Relaxed structures: Rb2HgC4N4

In Rb2HgC4N4, one C atom in 16 was replaced by B or P. All runs used one cell of 44 atoms, in which the atoms and the lattice relaxed.

Rb2HgC4N4 (Fd-3m), relaxed in HSE06:
{"group": "Fd-3m", "origin": 2, "cell": {"a": 13.314}, "sites": [["C", "32e", 0.0296, 0.0296, 0.2204], ["Hg", "8a", 0.125, 0.125, 0.125], ["N", "32e", 0.0206, 0.0206, 0.7294], ["Rb", "16d", 0, 0, 0.5]]}

Rb2HgC4N4 (Fd-3m), relaxed in PBEsol:
{"group": "Fd-3m", "origin": 2, "cell": {"a": 13.138}, "sites": [["C", "32e", 0.0298, 0.0298, 0.7202], ["Hg", "8b", 0.125, 0.125, 0.625], ["N", "32e", 0.0216, 0.0216, 0.2284], ["Rb", "16c", 0, 0, 0]]}

Rb2HgC4N4 (started in Fd-3m), relaxed in r2SCAN:
{"group": "I4_1/amd", "origin": 2, "cell": {"a": 9.35, "c": 13.221}, "sites": [["C", "16h", 0, 0.0582, 0.2791], ["Hg", "4b", 0, 0.25, 0.375], ["N", "16h", 0, 0.0433, 0.7716], ["Rb", "8c", 0, 0, 0]]}

Rb2HgC4N4 (Fd-3m), relaxed in r2SCAN+D3(BJ)-ATM:
{"group": "Fd-3m", "origin": 2, "cell": {"a": 13.154}, "sites": [["C", "32e", 0.0288, 0.0288, 0.2212], ["Hg", "8a", 0.125, 0.125, 0.125], ["N", "32e", 0.0221, 0.0221, 0.7279], ["Rb", "16d", 0, 0, 0.5]]}

B substituting for C in Rb2HgC4N4 (Fd-3m), 1 in 16, spin-polarized, relaxed in HSE06:
44
Lattice="-6.6066 -6.6066 0.0774 -6.7038 6.7038 0 0.0781 0.0781 -13.3513" pbc="T T T"
Hg -6.365 -6.365 -13.107
C -1.223 1.343 -12.036
C -5.361 5.481 -12.036
N -5.226 -1.349 -11.913
N -8.053 1.477 -11.913
Rb -8.261 -1.557 -11.684
Rb -5.023 1.681 -11.634
N -1.982 1.949 -11.41
N -4.755 4.721 -11.41
C -4.553 -2.017 -11.249
C -8.721 2.151 -11.249
Hg -3.278 -3.278 -9.975
C -4.564 -4.564 -8.734
C -2.022 -2.022 -8.69
N -8.566 -1.862 -8.624
N -4.719 1.985 -8.603
Rb -1.684 1.688 -8.295
Rb -5.016 5.02 -8.295
N -5.24 -5.24 -8.081
N -1.358 -1.358 -8.014
C -7.908 -1.204 -7.937
C -5.383 1.321 -7.926
Hg -6.65 0.054 -6.637
C -5.365 -1.211 -5.39
C -7.915 1.339 -5.39
N -7.964 -5.135 -5.197
N -11.839 -1.26 -5.197
Rb -4.909 -4.909 -5.023
Rb -1.608 -1.608 -4.855
N -4.684 -1.879 -4.733
N -8.583 2.019 -4.733
C -8.636 -4.471 -4.527
C -11.175 -1.932 -4.527
Hg -9.896 -3.192 -3.257
N -4.711 -4.711 -1.979
C -8.613 -1.909 -2.012
C -4.535 2.168 -2.017
N -1.891 -1.891 -1.932
Rb -4.799 -1.544 -1.658
Rb -8.248 1.905 -1.658
N -7.943 -1.24 -1.346
B -1.119 -1.119 -1.293
N -5.183 1.521 -1.309
C -5.324 -5.324 -1.216

B substituting for C in Rb2HgC4N4 (Fd-3m), 1 in 16, spin-polarized, relaxed in PBEsol:
44
Lattice="-6.5112 -6.5112 0.0654 -6.6069 6.6069 0 0.0658 0.0658 -13.1887" pbc="T T T"
Hg -6.334 -6.334 -12.998
C -1.219 1.303 -11.887
C -5.304 5.388 -11.887
N -5.173 -1.324 -11.791
N -7.931 1.434 -11.791
Rb -8.156 -1.549 -11.553
Rb -4.957 1.65 -11.482
N -1.97 1.925 -11.244
N -4.682 4.637 -11.244
C -4.494 -1.997 -11.119
C -8.604 2.113 -11.119
Hg -3.24 -3.24 -9.863
C -4.502 -4.502 -8.631
C -2.002 -2.002 -8.595
N -8.459 -1.852 -8.546
N -4.643 1.963 -8.502
Rb -1.662 1.66 -8.197
Rb -4.947 4.945 -8.197
N -5.179 -5.179 -7.961
N -1.334 -1.334 -7.909
C -7.8 -1.193 -7.841
C -5.315 1.292 -7.82
Hg -6.565 0.042 -6.554
C -5.298 -1.2 -5.32
C -7.807 1.309 -5.32
N -7.841 -5.078 -5.159
N -11.685 -1.234 -5.159
Rb -4.843 -4.843 -4.964
Rb -1.586 -1.586 -4.828
N -4.606 -1.866 -4.655
N -8.473 2.001 -4.655
C -8.514 -4.406 -4.479
C -11.013 -1.907 -4.479
Hg -9.752 -3.145 -3.225
N -4.63 -4.63 -1.97
C -8.486 -1.879 -2.002
N -1.87 -1.87 -1.955
C -4.465 2.142 -1.988
Rb -4.738 -1.519 -1.636
Rb -8.126 1.869 -1.636
N -7.809 -1.202 -1.331
B -1.084 -1.084 -1.323
N -5.118 1.489 -1.271
C -5.262 -5.262 -1.219

B substituting for C in Rb2HgC4N4 (Fd-3m), 1 in 16, spin-polarized, relaxed in r2SCAN:
44
Lattice="-6.5625 -6.5625 0.0553 -6.6393 6.6393 0 0.0558 0.0558 -13.2592" pbc="T T T"
Hg -6.392 -6.392 -13.092
N -5.25 -1.381 -11.867
C -1.246 1.298 -11.939
N -8.02 1.389 -11.867
C -5.342 5.394 -11.939
Rb -8.259 -1.62 -11.68
Rb -5.022 1.618 -11.493
N -2.008 1.897 -11.301
N -4.743 4.631 -11.301
C -4.572 -2.042 -11.194
C -8.682 2.067 -11.194
Hg -3.288 -3.288 -9.921
C -2.018 -2.018 -8.666
C -4.55 -4.55 -8.64
N -8.511 -1.872 -8.645
N -4.668 1.971 -8.501
Rb -1.665 1.674 -8.248
Rb -4.965 4.975 -8.248
N -5.216 -5.216 -7.958
N -1.346 -1.346 -7.997
C -7.864 -1.225 -7.929
C -5.345 1.294 -7.843
Hg -6.632 0.008 -6.593
C -5.352 -1.254 -5.342
C -7.893 1.288 -5.342
N -1.366 1.402 -5.247
N -5.238 5.273 -5.247
Rb -4.911 -4.911 -4.939
Rb -1.634 -1.634 -4.93
N -4.662 -1.911 -4.678
N -8.551 1.978 -4.678
C -8.58 -4.475 -4.517
C -11.114 -1.941 -4.517
Hg -9.808 -3.169 -3.247
C -8.506 -1.867 -2.052
N -1.833 -1.833 -2.005
C -4.471 2.168 -1.951
N -4.609 -4.609 -1.919
Rb -4.744 -1.504 -1.641
Rb -8.143 1.896 -1.641
N -7.823 -1.183 -1.407
B -1.022 -1.022 -1.45
C -5.245 -5.245 -1.185
N -5.116 1.523 -1.232

P substituting for C in Rb2HgC4N4 (Fd-3m), 1 in 16, spin-polarized, relaxed in HSE06:
44
Lattice="-6.6605 -6.689 0.0013 -6.6779 6.7065 -0.0155 -0.0143 0.0169 -13.3363" pbc="T T T"
Hg -6.476 -6.435 -13.139
C -7.941 -5.3 -12.018
N -8.18 1.379 -11.997
N -5.221 -1.292 -11.94
C -11.871 -0.996 -11.867
Rb -5.116 1.805 -11.732
Rb -8.274 -1.656 -11.635
N -2.088 1.973 -11.429
C -4.584 -2.001 -11.282
N -11.306 -1.829 -11.294
C -8.817 2.071 -11.322
Hg -3.368 -3.336 -10.02
C -4.675 -4.607 -8.787
N -4.823 1.978 -8.661
C -8.76 4.597 -8.738
N -8.612 -2.016 -8.583
Rb -1.767 1.613 -8.366
Rb -5.017 5.033 -8.269
N -5.351 -5.287 -8.138
N -8.091 5.252 -8.057
C -5.48 1.301 -7.99
C -7.968 -1.301 -7.939
Hg -6.726 0.028 -6.703
C -8.007 1.305 -5.454
C -5.439 -1.219 -5.427
N -1.461 1.428 -5.335
N -11.946 -1.302 -5.216
Rb -5.064 -4.935 -5.087
Rb -1.705 -1.634 -4.935
N -4.765 -1.888 -4.765
N -8.678 1.981 -4.796
C -2.123 2.094 -4.658
C -11.283 -1.999 -4.571
Hg -3.368 3.353 -3.356
N -4.753 -4.72 -2.065
C -8.714 -2.142 -2.052
C -4.66 2.075 -2.117
N -1.944 -1.819 -1.955
Rb -8.399 1.492 -1.772
Rb -4.918 -1.625 -1.703
N -5.341 1.4 -1.468
N -8.018 -1.515 -1.37
C -5.345 -5.307 -1.262
P -7.564 4.764 -0.886

P substituting for C in Rb2HgC4N4 (Fd-3m), 1 in 16, spin-polarized, relaxed in PBEsol:
44
Lattice="-6.5567 -6.5733 0.0252 -6.5927 6.6092 -0.0114 0.0137 0.0365 -13.1466" pbc="T T T"
Hg -6.3 -6.273 -12.892
N -8.06 1.354 -11.854
C -7.797 -5.194 -11.825
N -5.114 -1.203 -11.765
C -11.632 -0.905 -11.643
Rb -5.061 1.828 -11.574
Rb -8.107 -1.626 -11.45
N -2.094 1.937 -11.278
C -8.695 2.056 -11.168
C -4.477 -1.93 -11.107
N -11.085 -1.775 -11.084
Hg -3.295 -3.271 -9.877
C -4.602 -4.518 -8.676
N -4.751 1.982 -8.56
C -8.613 4.514 -8.589
N -8.465 -2.015 -8.452
Rb -1.757 1.556 -8.266
Rb -11.477 -1.602 -8.109
N -5.293 -5.199 -8.024
C -5.409 1.303 -7.874
N -7.938 5.161 -7.887
C -7.828 -1.283 -7.801
Hg -6.625 0.052 -6.589
C -7.902 1.309 -5.376
C -5.338 -1.145 -5.322
N -1.444 1.406 -5.285
N -11.764 -1.196 -5.118
Rb -4.998 -4.792 -5.033
Rb -1.641 -1.596 -4.816
N -8.587 1.992 -4.72
N -4.645 -1.804 -4.65
C -2.114 2.076 -4.601
C -11.103 -1.912 -4.473
Hg -3.328 3.321 -3.31
N -4.701 -4.621 -2.073
C -4.615 2.07 -2.096
C -8.567 -2.105 -1.999
N -8.463 4.724 -1.884
Rb -8.307 1.475 -1.751
Rb -4.807 -1.581 -1.647
N -5.307 1.393 -1.441
N -7.849 -1.488 -1.313
C -5.268 -5.199 -1.231
P -7.399 4.66 -0.784

P substituting for C in Rb2HgC4N4 (Fd-3m), 1 in 16, spin-polarized, relaxed in r2SCAN:
44
Lattice="-6.5813 -6.5905 0.0667 -6.6223 6.6317 0.0368 0.1034 0.0301 -13.1982" pbc="T T T"
Hg -6.258 -6.266 -12.93
C -7.789 -5.168 -11.867
N -8.071 1.362 -11.907
N -4.991 -1.076 -11.709
Rb -5.065 1.981 -11.672
C -11.543 -0.784 -11.545
Rb -8 -1.618 -11.355
N -2.069 1.965 -11.374
C -8.704 2.031 -11.199
C -4.401 -1.862 -11.09
N -10.991 -1.64 -10.983
Hg -3.271 -3.33 -9.898
C -4.639 -4.58 -8.725
N -4.801 1.97 -8.647
C -8.571 4.421 -8.502
Rb -1.8 1.409 -8.361
N -8.413 -2.159 -8.346
N -5.345 -5.25 -8.09
Rb -11.433 -1.629 -8.002
C -5.435 1.307 -7.934
N -7.89 5.038 -7.791
C -7.802 -1.385 -7.733
Hg -6.621 0.061 -6.572
C -7.942 1.337 -5.376
N -1.459 1.403 -5.359
C -5.276 -1.073 -5.254
Rb -5.032 -4.69 -5.093
N -11.719 -1.091 -4.996
N -8.633 2.017 -4.736
C -2.099 2.071 -4.657
Rb -8.173 5.035 -4.73
N -4.574 -1.701 -4.574
C -11.075 -1.837 -4.382
Hg -3.287 3.318 -3.3
N -4.735 -4.628 -2.099
C -4.632 2.044 -2.119
C -8.518 -2.175 -1.89
Rb -8.368 1.398 -1.761
N -8.412 4.619 -1.76
Rb -4.754 -1.596 -1.548
N -5.346 1.376 -1.492
C -5.3 -5.182 -1.248
N -7.805 -1.583 -1.19
P -7.341 4.618 -0.676
